Relaxed surfaces of TaN3Be3 (P63/mmc)

Miller indices refer to the conventional cell with roughly a = 2.9 Å, c = 15.0 Å. A slab's termination, or an adsorbate's site, needn't be the most stable one. Unless it was free, the lattice is the bulk crystal's, which may come from another functional.

A (0001) slab (6 Be, 6 N and 2 Ta atoms), relaxed in r2SCAN with the first 6 atoms held:
14
Lattice="2.8737 0 0 -1.4368 2.4887 0 0 0 28.6818" pbc="T T F"
Ta 0 0 11.314
N 1.437 0.83 12.831
Be 0 1.659 13.504
Be 1.437 0.83 15.178
N 0 1.659 15.178
Be 0 1.659 16.851
Be 0 1.659 7.241
N 1.437 0.83 7.455
Be 1.437 0.83 9.052
N 0 1.659 9.908
N 1.437 0.83 17.529
Ta 0 0 19.05
N 0 1.659 20.773
Be 1.437 0.83 21.023

A (0001) slab (18 Be, 18 N and 6 Ta atoms), relaxed in r2SCAN with the first 18 atoms held:
42
Lattice="2.8737 0 0 1.4368 7.466 0 0 0 30.3552" pbc="T T F"
Be 2.874 1.659 11.831
Be 1.437 4.148 11.831
Be 2.874 6.636 11.831
Be 1.437 0.83 13.504
N 2.874 1.659 13.504
Be 2.874 3.318 13.504
N 1.437 4.148 13.504
Be 1.437 5.807 13.504
N 2.874 6.636 13.504
Be 2.874 1.659 15.178
Be 1.437 4.148 15.178
Be 2.874 6.636 15.178
N 1.437 0.83 15.85
N 2.874 3.318 15.85
N 1.437 5.807 15.85
Ta 0 0 17.368
Ta 1.437 2.489 17.368
Ta 2.874 4.977 17.368
Be 1.438 0.759 7.689
Be 1.438 5.695 7.76
N 2.875 6.564 7.958
N 2.875 1.516 8.13
N 1.438 4.182 8.441
Ta 1.437 2.488 9.491
Ta 2.874 5.084 9.721
Ta 1.437 7.403 9.672
N 1.437 0.841 11.127
N 2.874 3.328 11.052
N 1.437 5.787 11.244
N 2.871 1.656 18.857
N 1.434 4.153 19.005
N 2.87 6.642 18.971
Be 2.871 3.246 19.449
Be 1.434 5.874 19.521
Be 1.434 0.873 19.612
Be 1.433 3.973 20.779
N 2.87 3.403 21.212
N 1.433 0.953 21.276
Be 2.87 1.72 21.437
N 1.433 5.741 21.442
Be 2.87 6.875 21.404
Be 2.87 4.891 21.821
